Relaxed structures: Pm-3m FeRh(110) on Fm-3m Au(100)

2 cells of FeRh(110) on 3 of Au(100), with [001] along [011]; the film is strained by +3.3% and −2.6% in the plane and −0.4% along its normal. The learned potential PET-MAD placed the film on the substrate, for up to three pairs of terminations. DFT then relaxed up to 6 Å on each side of the interface, with the rest of the substrate held and the rest of the film rigid, and the same atoms of each slab alone.

The interface (18 Au, 12 Fe and 12 Rh atoms), relaxed in r2SCAN+rVV10:
42
Lattice="2.9074 0 0 0 8.722 0 0 0 38.4" pbc="T T F"
Au 1.456 1.448 7.606
Au 1.456 4.355 7.606
Au 1.456 7.262 7.606
Au 0.001 2.9 9.643
Au 0.001 5.807 9.643
Au 0.001 8.715 9.643
Au 1.46 1.457 11.711
Au 1.46 4.364 11.711
Au 1.46 7.271 11.711
Au 0.007 2.909 13.75
Au 0.007 5.847 13.758
Au 0.007 8.696 13.758
Au 1.461 1.434 15.759
Au 1.461 4.384 15.756
Au 1.461 7.27 15.909
Au 0.008 0.12 17.898
Au 0.008 5.695 17.896
Au 1.461 2.912 18.083
Fe 1.462 0.744 20.05
Fe 1.461 5.062 20.048
Rh 0.008 7.264 20.209
Rh 0.008 2.901 20.4
Fe 1.461 7.264 22.221
Rh 0.008 0.71 22.263
Rh 0.008 5.096 22.261
Fe 1.461 2.904 22.363
Fe 1.461 0.709 24.38
Rh 0.008 2.901 24.428
Fe 1.461 5.093 24.38
Rh 0.008 7.261 24.379
Rh 0.008 0.724 26.502
Fe 1.461 2.904 26.502
Rh 0.008 5.085 26.502
Fe 1.461 7.265 26.502
Fe 1.461 0.724 28.604
Rh 0.008 2.904 28.604
Fe 1.461 5.085 28.604
Rh 0.008 7.265 28.604
Rh 0.008 0.724 30.705
Fe 1.461 2.904 30.705
Rh 0.008 5.085 30.705
Fe 1.461 7.265 30.705

The strained slab of Pm-3m FeRh(110) alone (12 Fe and 12 Rh atoms), relaxed in r2SCAN+rVV10:
24
Lattice="2.9074 0 0 0 8.722 0 0 0 24" pbc="T T F"
Fe 1.461 0.715 6.679
Fe 1.461 5.076 6.679
Rh 0.009 2.896 6.83
Rh 0.009 7.257 6.83
Rh 0.008 0.725 8.828
Fe 1.462 2.906 8.814
Rh 0.008 5.086 8.828
Fe 1.462 7.267 8.814
Fe 1.462 0.727 10.945
Rh 0.008 2.907 10.942
Fe 1.462 5.088 10.945
Rh 0.008 7.268 10.942
Rh 0.008 0.721 13.051
Fe 1.462 2.902 13.051
Rh 0.008 5.082 13.051
Fe 1.462 7.263 13.051
Fe 1.462 0.721 15.152
Rh 0.008 2.902 15.152
Fe 1.462 5.082 15.152
Rh 0.008 7.263 15.152
Rh 0.008 0.721 17.254
Fe 1.462 2.902 17.254
Rh 0.008 5.082 17.254
Fe 1.462 7.263 17.254
